Relaxed surfaces of Fe3Pt4Ga (Pmmm)

Miller indices refer to the conventional cell with roughly a = 3.7 Å, b = 3.9 Å, c = 7.8 Å. A slab's termination, or an adsorbate's site, needn't be the most stable one. Unless it was free, the lattice is the bulk crystal's, which may come from another functional.

A (001) slab (3 Fe, 1 Ga and 4 Pt atoms, net moment 10.8 μB), relaxed in r2SCAN with the first 4 atoms held:
8
Lattice="3.6834 0 0 0 3.9261 0 0 0 20.0685" pbc="T T F"
Pt 1.842 0 5.931
Fe 0 1.963 5.876
Fe 0 0 7.8
Pt 1.842 1.963 7.8
Pt 1.842 0 9.718
Fe 0 1.963 9.719
Pt 1.842 1.963 11.644
Ga 0 0 11.752

A (001) slab (3 Fe, 1 Ga and 4 Pt atoms, net moment 10.8 μB), relaxed in r2SCAN with the first 4 atoms held:
8
Lattice="3.6834 0 0 0 3.9261 0 0 0 20.0685" pbc="T T F"
Ga 0 0 5.823
Pt 1.842 1.963 5.929
Pt 1.842 0 7.828
Fe 0 1.963 7.898
Fe 0 0 9.803
Pt 1.842 1.963 9.756
Pt 1.842 0 11.645
Fe 0 1.963 11.684

A (001) slab with N added as an adsorbate (6 Fe, 2 Ga, 1 N and 8 Pt atoms, net moment 22 μB), relaxed in r2SCAN with the first 8 atoms held:
17
Lattice="3.6834 3.9261 0 -3.6834 3.9261 0 0 0 20.0685" pbc="T T F"
Ga 0 0 5.823
Ga 0 3.926 5.823
Pt -1.842 1.963 5.929
Pt 1.842 1.963 5.929
Pt -1.842 3.926 7.828
Pt 1.842 3.926 7.828
Fe 0 1.963 7.898
Fe 0 5.889 7.898
Pt -1.842 1.963 9.684
Fe 0 0 9.82
Pt 1.842 1.963 9.828
Fe 0 3.926 9.82
Pt -1.842 3.903 11.669
Pt 1.842 3.949 11.669
Fe 0.085 1.963 11.796
Fe -0.085 5.889 11.796
N -1.842 1.963 12.415

A (001) slab with N added as an adsorbate (6 Fe, 2 Ga, 1 N and 8 Pt atoms, net moment 21 μB), relaxed in r2SCAN with the first 8 atoms held:
17
Lattice="3.6834 3.9261 0 -3.6834 3.9261 0 0 0 20.0685" pbc="T T F"
Ga 0 0 5.823
Ga 0 3.926 5.823
Pt -1.842 1.963 5.929
Pt 1.842 1.963 5.929
Pt -1.842 3.926 7.828
Pt 1.842 3.926 7.828
Fe 0 1.963 7.898
Fe 0 5.889 7.898
Fe 0 3.926 9.626
Pt -1.842 1.963 9.773
Pt 1.842 1.963 9.773
Fe 0 0 9.9
Fe 0 1.834 11.702
Pt -1.444 3.926 11.736
Pt 1.444 3.926 11.736
Fe 0 6.019 11.702
N 0 0 11.984

A (001) slab (6 Fe, 2 Ga and 8 Pt atoms, net moment 21.7 μB), relaxed in r2SCAN with the first 8 atoms held:
16
Lattice="3.6834 3.9261 0 -3.6834 3.9261 0 0 0 20.0685" pbc="T T F"
Ga 0 0 5.823
Ga 0 3.926 5.823
Pt -1.842 1.963 5.929
Pt 1.842 1.963 5.929
Pt -1.842 3.926 7.828
Pt 1.842 3.926 7.828
Fe 0 1.963 7.898
Fe 0 5.889 7.898
Fe 0 0 9.805
Pt -1.842 1.963 9.755
Pt 1.842 1.963 9.757
Fe 0 3.926 9.805
Pt -1.842 3.926 11.642
Pt 1.842 3.927 11.642
Fe -0.004 1.963 11.699
Fe 0.004 5.889 11.699

A (001) slab with O added as an adsorbate (6 Fe, 2 Ga, 1 O and 8 Pt atoms, net moment 22.1 μB), relaxed in r2SCAN with the first 8 atoms held:
17
Lattice="3.6834 3.9261 0 -3.6834 3.9261 0 0 0 20.0685" pbc="T T F"
Ga 0 0 5.823
Ga 0 3.926 5.823
Pt -1.842 1.963 5.929
Pt 1.842 1.963 5.929
Pt -1.842 3.926 7.828
Pt 1.842 3.926 7.828
Fe 0 1.963 7.898
Fe 0 5.889 7.898
Pt -1.842 1.963 9.697
Pt 1.842 1.963 9.806
Fe 0 3.926 9.756
Fe 0 0 9.865
Pt 1.766 3.857 11.649
Pt -1.766 3.996 11.649
Fe -0.034 1.894 11.793
Fe 0.034 5.958 11.793
O -1.842 1.963 12.677

A (001) slab (6 Fe, 2 Ga and 8 Pt atoms, net moment 21.6 μB), relaxed in r2SCAN with the first 8 atoms held:
16
Lattice="3.6834 3.9261 0 -3.6834 3.9261 0 0 0 20.0685" pbc="T T F"
Ga 0 0 5.823
Ga 0 3.926 5.823
Pt -1.842 1.963 5.929
Pt 1.842 1.963 5.929
Pt -1.842 3.926 7.828
Pt 1.842 3.926 7.828
Fe 0 1.963 7.898
Fe 0 5.889 7.898
Fe 0 3.926 9.704
Pt -1.842 1.963 9.759
Pt 1.842 1.963 9.759
Fe 0 0 9.889
Fe 0 1.756 11.697
Pt -1.663 3.926 11.651
Pt 1.663 3.926 11.651
Fe 0 6.096 11.697
